Relaxed surfaces of Ge2Se3 (R-3m)

Miller indices refer to the conventional cell with roughly a = 3.7 Å, c = 29.4 Å. A slab's termination, or an adsorbate's site, needn't be the most stable one. Unless it was free, the lattice is the bulk crystal's, which may come from another functional.

A (0001) slab with C added as an adsorbate (CGe6Se9), relaxed in RPBE with the first 9 atoms held:
16
Lattice="0 6.4867 0 -5.6177 3.2434 0 0 0 20.2085" pbc="T T F"
Se 0 0 5.648
Se -1.873 3.243 5.648
Se -3.745 6.487 5.648
Ge -1.873 1.081 7.089
Ge -3.745 4.324 7.089
Ge 0 4.324 7.089
Se -3.745 2.162 8.854
Se 0 2.162 8.854
Se -1.873 5.406 8.854
Ge -5.61 3.249 10.485
Ge -1.874 3.233 10.485
Ge -3.755 6.492 10.484
Se -3.504 4.465 12.55
Se -0.245 4.466 12.556
C -1.874 5.407 12.647
Se -1.874 7.288 12.55

A (0001) slab with O added as an adsorbate (Ge6OSe9), relaxed in RPBE with the first 9 atoms held:
16
Lattice="0 6.4867 0 -5.6177 3.2434 0 0 0 20.2085" pbc="T T F"
Se 0 0 5.648
Se -1.873 3.243 5.648
Se -3.745 6.487 5.648
Ge -1.873 1.081 7.089
Ge -3.745 4.324 7.089
Ge 0 4.324 7.089
Se -3.745 2.162 8.854
Se 0 2.162 8.854
Se -1.873 5.406 8.854
Ge -1.711 3.15 10.608
Ge -0.162 6.393 10.608
Ge -3.745 6.673 10.608
Se -3.745 4.324 11.907
Se -1.873 1.081 12.137
Se 0 4.324 12.137
O -3.745 4.324 13.579

A (0001) slab with H added as an adsorbate (Ge6HSe9), relaxed in RPBE with the first 9 atoms held:
16
Lattice="0 6.4867 0 -5.6177 3.2434 0 0 0 20.2085" pbc="T T F"
Se 0 0 5.648
Se -1.873 3.243 5.648
Se -3.745 6.487 5.648
Ge -1.873 1.081 7.089
Ge -3.745 4.324 7.089
Ge 0 4.324 7.089
Se -3.745 2.162 8.854
Se 0 2.162 8.854
Se -1.873 5.406 8.854
Ge -1.718 3.154 10.638
Ge -0.155 6.397 10.638
Ge -3.745 6.665 10.638
Se -3.745 4.324 12.091
Se -1.873 1.081 12.176
Se 0 4.324 12.176
H -3.745 4.324 13.586

A (0001) slab with N added as an adsorbate (Ge6NSe9), relaxed in RPBE with the first 9 atoms held:
16
Lattice="0 6.4867 0 -5.6177 3.2434 0 0 0 20.2085" pbc="T T F"
Se 0 0 5.648
Se -1.873 3.243 5.648
Se -3.745 6.487 5.648
Ge -1.873 1.081 7.089
Ge -3.745 4.324 7.089
Ge 0 4.324 7.089
Se -3.745 2.162 8.854
Se 0 2.162 8.854
Se -1.873 5.406 8.854
Ge -0.093 0.054 10.51
Ge -1.979 3.164 10.569
Ge -3.729 6.618 10.569
Se -1.825 1.053 12.071
Se -3.83 4.032 12.428
Se -5.406 7.788 12.428
N -4.525 2.612 13.342
